Relaxed point defects in BaZnIn (Pnma)

Each is one defect in a periodic cell, named by the atoms that it adds and removes. Nearby atoms may have rearranged, and its site needn't be the most stable one. Unless it was free, the lattice is the bulk crystal's, which may come from another functional.

One interstitial H atom (Ba12HIn12Zn12), relaxed in r2SCAN with the lattice free:
37
Lattice="0 -15.1765 -0.0001 0.0036 15.1765 8.2617 -8.4657 15.1765 -0.004" pbc="T T T"
Zn -1.53 -8.836 0.727
Zn -1.523 -3.792 0.717
Zn -1.53 1.252 0.727
In -6.894 1.269 0.762
In -6.894 6.324 0.762
In -6.894 11.385 0.754
Ba -4.311 -1.261 1.652
Ba -4.308 3.796 1.662
Ba -4.311 8.854 1.652
Ba -0.061 -6.304 2.525
Ba -0.061 -1.279 2.525
Ba -0.086 3.796 2.542
In -2.669 -3.792 3.422
In -2.668 1.247 3.403
In -2.668 6.346 3.403
Zn -5.734 6.342 3.461
Zn -5.723 11.385 3.476
Zn -5.734 16.428 3.461
Zn -2.511 3.796 4.847
Zn -2.679 -1.245 4.851
In -5.756 8.837 4.908
Zn -2.679 8.838 4.851
In -5.756 13.933 4.908
In -5.965 18.973 4.893
H -4.121 3.796 5.635
Ba -8.354 11.385 5.794
Ba -8.378 16.433 5.787
Ba -8.378 21.513 5.787
Ba -4.124 6.247 6.62
Ba -4.118 11.385 6.641
Ba -4.124 16.522 6.62
In -1.534 8.849 7.549
In -1.534 13.92 7.549
In -1.452 3.796 7.598
Zn -6.924 13.922 7.594
Zn -6.996 18.973 7.634
Zn -6.924 24.024 7.594
